Relaxed structures from a DFT study of ring-C6 adsorbed on Ir(211)

They can include metastable forms and reference structures, such as a clean host or a free molecule. Learned potentials proposed many of the starting structures, and made any amorphous part.

A slab (C6Ir72), relaxed in rev-vdW-DF2 with the first 36 atoms held:
78
Lattice="10.5678 0 0 -2.1136 10.3543 0 0 0 22.5" pbc="T T F"
Ir 9.511 0.863 6
Ir 7.397 2.589 6
Ir 5.284 4.314 6
Ir 3.17 6.04 6
Ir 1.057 7.766 6
Ir -1.057 9.492 6
Ir 3.523 0 6.788
Ir 1.409 1.726 6.788
Ir -0.705 3.451 6.788
Ir 7.75 5.177 6.788
Ir 5.636 6.903 6.788
Ir 3.523 8.629 6.788
Ir 5.988 0.863 7.575
Ir 3.875 2.589 7.575
Ir 1.761 4.314 7.575
Ir -0.352 6.04 7.575
Ir 8.102 7.766 7.575
Ir 5.988 9.492 7.575
Ir 0 0 8.363
Ir 8.454 1.726 8.363
Ir 6.341 3.451 8.363
Ir 4.227 5.177 8.363
Ir 2.114 6.903 8.363
Ir 0 8.629 8.363
Ir 2.466 0.863 9.151
Ir 0.352 2.589 9.151
Ir 8.806 4.314 9.151
Ir 6.693 6.04 9.151
Ir 4.579 7.766 9.151
Ir 2.466 9.492 9.151
Ir 7.045 0 9.938
Ir 4.932 1.726 9.938
Ir 2.818 3.451 9.938
Ir 0.705 5.177 9.938
Ir -1.409 6.903 9.938
Ir 7.045 8.629 9.938
Ir 9.505 0.86 10.695
Ir 7.387 2.583 10.704
Ir 5.258 4.301 10.731
Ir 3.158 6.014 10.72
Ir 1.048 7.752 10.695
Ir -1.077 9.478 10.69
Ir 1.387 1.698 11.458
Ir 9.848 3.431 11.454
Ir 7.72 5.154 11.452
Ir 5.613 6.876 11.473
Ir 3.52 8.614 11.455
Ir 1.395 10.334 11.474
Ir 5.998 9.524 12.243
Ir 5.979 0.861 12.251
Ir 3.86 2.61 12.275
Ir 1.772 4.309 12.271
Ir -0.354 6.043 12.253
Ir 8.118 7.744 12.275
Ir -0.044 8.663 13.028
Ir 8.435 1.735 13.136
Ir 2.13 6.959 13.059
Ir 8.433 10.329 13.123
Ir 6.303 3.447 13.165
Ir 4.277 5.148 13.421
Ir 2.418 0.831 13.788
Ir 0.325 2.469 13.76
Ir 8.717 4.298 13.752
Ir 6.76 6.032 13.804
Ir 4.679 7.825 13.853
Ir 2.358 9.516 13.929
Ir 4.846 1.657 14.509
Ir 0.458 4.9 14.509
Ir 7.067 8.585 14.51
Ir 4.876 10.348 14.504
Ir 2.708 3.311 14.634
Ir -1.209 7 14.639
C 3.226 7.153 15.042
C 1.939 7.809 15.077
C 3.409 5.753 15.167
C 0.777 6.987 15.54
C 2.417 4.989 15.818
C 1.213 5.73 16.088

A slab (C6Ir72), relaxed in rev-vdW-DF2 with the first 36 atoms held:
78
Lattice="10.5678 0 0 -2.1136 10.3543 0 0 0 22.5" pbc="T T F"
Ir 9.511 0.863 6
Ir 7.397 2.589 6
Ir 5.284 4.314 6
Ir 3.17 6.04 6
Ir 1.057 7.766 6
Ir -1.057 9.492 6
Ir 3.523 0 6.788
Ir 1.409 1.726 6.788
Ir -0.705 3.451 6.788
Ir 7.75 5.177 6.788
Ir 5.636 6.903 6.788
Ir 3.523 8.629 6.788
Ir 5.988 0.863 7.575
Ir 3.875 2.589 7.575
Ir 1.761 4.314 7.575
Ir -0.352 6.04 7.575
Ir 8.102 7.766 7.575
Ir 5.988 9.492 7.575
Ir 0 0 8.363
Ir 8.454 1.726 8.363
Ir 6.341 3.451 8.363
Ir 4.227 5.177 8.363
Ir 2.114 6.903 8.363
Ir 0 8.629 8.363
Ir 2.466 0.863 9.151
Ir 0.352 2.589 9.151
Ir 8.806 4.314 9.151
Ir 6.693 6.04 9.151
Ir 4.579 7.766 9.151
Ir 2.466 9.492 9.151
Ir 7.045 0 9.938
Ir 4.932 1.726 9.938
Ir 2.818 3.451 9.938
Ir 0.705 5.177 9.938
Ir -1.409 6.903 9.938
Ir 7.045 8.629 9.938
Ir 9.488 0.853 10.727
Ir 7.386 2.575 10.736
Ir 5.279 4.29 10.727
Ir 3.175 6.011 10.693
Ir 1.039 7.744 10.675
Ir -1.086 9.49 10.693
Ir 3.514 8.592 11.424
Ir 1.375 10.338 11.424
Ir 1.391 1.704 11.489
Ir 9.852 3.438 11.473
Ir 7.739 5.163 11.473
Ir 5.618 6.881 11.489
Ir 6.016 0.897 12.282
Ir 3.883 2.563 12.29
Ir 1.767 4.311 12.27
Ir -0.355 6.037 12.256
Ir 8.098 7.771 12.27
Ir 5.962 9.495 12.29
Ir 2.123 6.895 13.044
Ir -0.009 8.636 13.044
Ir 10.519 0.003 13.115
Ir 4.24 5.13 13.115
Ir 8.448 1.741 13.159
Ir 6.357 3.448 13.159
Ir 2.48 9.508 13.637
Ir 0.338 2.609 13.812
Ir 8.845 4.362 13.833
Ir 6.715 6.029 13.812
Ir 2.329 0.841 13.942
Ir 4.585 7.628 13.942
Ir 2.765 3.401 14.527
Ir 7.006 8.567 14.528
Ir 4.781 1.62 14.614
Ir 0.775 5.252 14.568
Ir -1.349 6.987 14.569
Ir 4.858 10.186 14.615
C 1.633 7.265 15.085
C 0.451 8.229 15.085
C 2.993 7.876 15.285
C 0.777 9.684 15.284
C 3.234 9.263 15.654
C 2.087 10.198 15.654
